Relaxed structures: P63/mmc Mg(0001) on C2/m TaAs2(20-1)

19 cells of Mg(0001) on 7 of TaAs2(20-1), with [8-1-70] along [102]; the film is strained by +0.5% and −0.7% in the plane and +0.2% along its normal. The learned potential PET-MAD placed the film on the substrate, for up to three pairs of terminations. DFT then relaxed up to 6 Å on each side of the interface, with the rest of the substrate held and the rest of the film rigid, and the same atoms of each slab alone.

The interface (As84Mg95Ta42), relaxed in r2SCAN+rVV10:
221
Lattice="0 13.6029 0 -11.9214 -6.8015 0 0 0 38.4" pbc="T T F"
As -8.514 -0.664 7.029
As -5.108 -0.665 7.029
As -1.702 -0.664 7.029
As -10.217 6.137 7.029
As -6.811 6.137 7.029
As -3.405 6.137 7.029
As 0.001 6.137 7.029
As -11.92 -4.424 7.233
As -8.514 -4.424 7.233
As -10.217 2.377 7.233
As -6.811 2.377 7.233
As -3.405 2.377 7.233
As -5.108 9.179 7.233
As -1.702 9.179 7.233
Ta -10.221 -2.541 7.914
Ta -6.815 -2.541 7.914
Ta -8.518 4.26 7.914
Ta -5.112 4.26 7.914
Ta -1.706 4.26 7.914
Ta -3.409 11.062 7.914
Ta -0.003 11.062 7.914
Ta -10.219 0.27 8.947
Ta -6.813 0.27 8.947
Ta -3.407 0.27 8.947
Ta 0 0.27 8.947
Ta -8.516 7.072 8.947
Ta -5.11 7.072 8.947
Ta -1.703 7.072 8.947
As -10.22 -4.592 9.55
As -8.517 2.209 9.55
As -5.111 2.209 9.55
As -1.705 2.209 9.55
As -6.814 9.011 9.55
As -3.408 9.011 9.55
As -0.002 9.011 9.55
As -8.514 -1.692 9.812
As -5.108 -1.692 9.812
As -10.217 5.11 9.812
As -6.811 5.11 9.812
As -3.405 5.11 9.812
As 0.001 5.11 9.812
As -1.702 11.911 9.812
As -10.218 0.003 11.673
As -6.812 0.003 11.673
As -3.406 0.003 11.673
As 0 0.003 11.673
As -8.515 6.805 11.673
As -5.109 6.805 11.673
As -1.703 6.805 11.673
As -10.218 -3.907 11.893
As -8.515 2.894 11.893
As -5.109 2.894 11.893
As -1.703 2.894 11.893
As -6.812 9.696 11.893
As -3.406 9.696 11.893
As 0 9.696 11.893
Ta -8.515 -1.956 12.493
Ta -5.109 -1.956 12.493
Ta -10.218 4.845 12.493
Ta -6.812 4.845 12.493
Ta -3.406 4.845 12.493
Ta 0 4.845 12.493
Ta -1.703 11.647 12.493
Ta -8.515 0.843 13.596
Ta -5.109 0.843 13.596
Ta -1.703 0.843 13.596
Ta -10.218 7.644 13.596
Ta -6.812 7.644 13.596
Ta -3.406 7.644 13.596
Ta 0 7.644 13.596
As -8.515 -4.008 14.196
As -10.218 2.794 14.196
As -6.812 2.794 14.196
As -3.406 2.794 14.196
As 0 2.794 14.196
As -5.109 9.595 14.196
As -1.703 9.595 14.196
As -10.22 -1.113 14.418
As -6.812 -1.111 14.419
As -3.406 -1.11 14.418
As -8.512 5.695 14.419
As -5.107 5.693 14.42
As -1.704 5.69 14.419
As 0.001 12.496 14.418
As -11.917 0.567 16.281
As -8.515 0.55 16.282
As -5.113 0.551 16.296
As -1.71 0.565 16.299
As -10.219 7.377 16.298
As -6.803 7.383 16.3
As -3.398 7.383 16.295
As -8.535 -3.346 16.534
As -10.202 3.473 16.526
As -6.8 3.464 16.538
As -3.412 3.456 16.548
As -0.022 3.455 16.539
As -5.114 10.265 16.533
As -1.694 10.277 16.525
Ta -10.23 -1.408 17.14
Ta -6.825 -1.417 17.144
Ta -3.406 -1.404 17.139
Ta -11.909 5.412 17.131
Ta -8.498 5.417 17.131
Ta -5.097 5.418 17.138
Ta -1.705 5.41 17.138
Ta -10.213 1.422 18.172
Ta -6.817 1.402 18.185
Ta -3.415 1.401 18.217
Ta -0.006 1.408 18.208
Ta -8.513 8.218 18.204
Ta -5.096 8.241 18.214
Ta -1.688 8.245 18.188
As -10.259 -3.497 18.981
As -6.846 -3.506 18.997
As -5.122 -0.562 19.042
As -11.918 -0.491 19.024
As -8.532 -0.525 19.028
As -1.682 -0.536 19.038
As -11.891 3.315 18.968
As -8.504 3.297 18.955
As -5.124 3.296 18.969
As -1.731 3.319 18.966
As -10.181 6.298 19.044
As -6.777 6.311 19.042
As -3.38 6.327 19.04
As -3.393 10.125 18.999
Mg -10.311 -1.366 20.997
Mg -5.455 1.072 21.045
Mg -8.602 1.322 20.964
Mg -11.784 1.493 20.966
Mg -6.822 3.809 21.01
Mg -10.07 4.124 20.975
Mg -7.185 -1.633 21.052
Mg -0.241 2.978 21.1
Mg -3.501 3.374 21.065
Mg -1.643 5.736 21.06
Mg -2.993 8.54 21.056
Mg -1.262 11.208 21.056
Mg -9.023 -4.157 21.171
Mg -4.222 -2.002 21.155
Mg -2.41 0.625 21.218
Mg -4.956 6.193 21.163
Mg -8.194 6.641 21.218
Mg -6.011 9.012 21.207
Mg -11.306 7.002 21.263
Mg -8.98 -2.315 23.623
Mg -7.148 0.202 23.59
Mg -10.268 0.539 23.564
Mg -5.266 2.722 23.62
Mg -8.437 3.063 23.586
Mg -11.581 3.388 23.592
Mg -0.183 4.827 23.605
Mg -3.362 5.181 23.625
Mg -1.476 7.669 23.6
Mg -2.782 10.525 23.644
Mg -10.854 -4.844 23.68
Mg -5.889 -2.69 23.659
Mg -4.053 -0.179 23.659
Mg -2.084 2.346 23.661
Mg -6.555 5.53 23.662
Mg -9.716 5.861 23.682
Mg -4.604 8.019 23.68
Mg -7.735 8.386 23.701
Mg -0.941 13.018 23.688
Mg -9.241 -4.134 26.216
Mg -4.222 -1.986 26.216
Mg -7.359 -1.629 26.216
Mg -10.496 -1.27 26.216
Mg -2.34 0.519 26.216
Mg -5.477 0.877 26.216
Mg -8.614 1.235 26.216
Mg -11.751 1.593 26.216
Mg -0.457 3.025 26.216
Mg -3.594 3.383 26.216
Mg -6.732 3.741 26.216
Mg -9.869 4.099 26.216
Mg -1.712 5.889 26.216
Mg -4.849 6.247 26.216
Mg -7.986 6.605 26.216
Mg -11.124 6.963 26.216
Mg -2.967 8.753 26.216
Mg -6.104 9.111 26.216
Mg -1.085 11.258 26.216
Mg -10.91 -4.839 28.814
Mg -5.891 -2.691 28.814
Mg -9.028 -2.333 28.814
Mg -4.008 -0.185 28.814
Mg -7.146 0.173 28.814
Mg -10.283 0.531 28.814
Mg -2.126 2.32 28.814
Mg -5.263 2.678 28.814
Mg -8.401 3.036 28.814
Mg -11.538 3.394 28.814
Mg -0.244 4.826 28.814
Mg -3.381 5.184 28.814
Mg -6.518 5.542 28.814
Mg -9.655 5.9 28.814
Mg -1.499 7.69 28.814
Mg -4.636 8.048 28.814
Mg -7.773 8.406 28.814
Mg -2.754 10.554 28.814
Mg -0.871 13.06 28.814
Mg -9.242 -4.135 31.432
Mg -4.222 -1.987 31.432
Mg -7.36 -1.629 31.432
Mg -10.497 -1.271 31.432
Mg -2.34 0.519 31.432
Mg -5.477 0.877 31.432
Mg -8.614 1.235 31.432
Mg -11.752 1.593 31.432
Mg -0.458 3.025 31.432
Mg -3.595 3.383 31.432
Mg -6.732 3.741 31.432
Mg -9.869 4.098 31.432
Mg -1.713 5.888 31.432
Mg -4.85 6.246 31.432
Mg -7.987 6.604 31.432
Mg -11.124 6.962 31.432
Mg -2.967 8.752 31.432
Mg -6.105 9.11 31.432
Mg -1.085 11.258 31.432

The strained slab of P63/mmc Mg(0001) alone (Mg95), relaxed in r2SCAN+rVV10:
95
Lattice="0 13.6029 0 -11.9214 -6.8015 0 0 0 24" pbc="T T F"
Mg -9.249 -4.142 6.787
Mg -4.229 -1.996 6.788
Mg -7.365 -1.638 6.786
Mg -10.502 -1.277 6.788
Mg -2.347 0.511 6.788
Mg -5.484 0.868 6.788
Mg -8.623 1.224 6.787
Mg -11.759 1.584 6.787
Mg -0.464 3.017 6.788
Mg -3.601 3.373 6.787
Mg -6.74 3.731 6.789
Mg -9.877 4.09 6.788
Mg -1.72 5.88 6.788
Mg -4.857 6.237 6.788
Mg -7.994 6.595 6.787
Mg -11.131 6.956 6.787
Mg -2.974 8.743 6.788
Mg -6.11 9.101 6.787
Mg -1.092 11.25 6.787
Mg -10.914 -4.841 9.405
Mg -5.894 -2.692 9.405
Mg -9.031 -2.334 9.405
Mg -4.011 -0.187 9.405
Mg -7.149 0.172 9.405
Mg -10.286 0.529 9.406
Mg -2.128 2.319 9.405
Mg -5.265 2.677 9.405
Mg -8.402 3.034 9.405
Mg -11.541 3.392 9.405
Mg -0.246 4.825 9.405
Mg -3.384 5.183 9.405
Mg -6.522 5.541 9.405
Mg -9.659 5.898 9.405
Mg -1.502 7.688 9.405
Mg -4.639 8.046 9.405
Mg -7.777 8.405 9.405
Mg -2.757 10.552 9.405
Mg -0.874 13.057 9.405
Mg -9.246 -4.145 11.998
Mg -4.227 -1.997 11.998
Mg -7.364 -1.639 11.998
Mg -10.501 -1.281 11.998
Mg -2.344 0.508 11.998
Mg -5.482 0.866 11.998
Mg -8.619 1.224 11.998
Mg -11.756 1.582 11.998
Mg -0.462 3.014 11.998
Mg -3.599 3.372 11.998
Mg -6.737 3.73 11.998
Mg -9.874 4.088 11.998
Mg -1.717 5.878 11.998
Mg -4.854 6.236 11.998
Mg -7.991 6.594 11.998
Mg -11.129 6.952 11.998
Mg -2.972 8.742 11.998
Mg -6.109 9.1 11.998
Mg -1.09 11.248 11.998
Mg -10.915 -4.85 14.596
Mg -5.896 -2.702 14.596
Mg -9.033 -2.344 14.596
Mg -4.013 -0.196 14.596
Mg -7.151 0.162 14.596
Mg -10.288 0.52 14.596
Mg -2.131 2.309 14.596
Mg -5.268 2.668 14.596
Mg -8.406 3.025 14.596
Mg -11.543 3.384 14.596
Mg -0.249 4.815 14.596
Mg -3.386 5.173 14.596
Mg -6.523 5.531 14.596
Mg -9.66 5.889 14.596
Mg -1.504 7.679 14.596
Mg -4.641 8.037 14.596
Mg -7.778 8.395 14.596
Mg -2.759 10.543 14.596
Mg -0.876 13.049 14.596
Mg -9.247 -4.146 17.214
Mg -4.227 -1.998 17.214
Mg -7.365 -1.64 17.214
Mg -10.502 -1.282 17.214
Mg -2.345 0.508 17.214
Mg -5.482 0.866 17.214
Mg -8.619 1.224 17.214
Mg -11.757 1.582 17.214
Mg -0.463 3.014 17.214
Mg -3.6 3.372 17.214
Mg -6.737 3.73 17.214
Mg -9.874 4.088 17.214
Mg -1.718 5.878 17.214
Mg -4.855 6.235 17.214
Mg -7.992 6.593 17.214
Mg -11.129 6.951 17.214
Mg -2.973 8.741 17.214
Mg -6.11 9.099 17.214
Mg -1.09 11.247 17.214
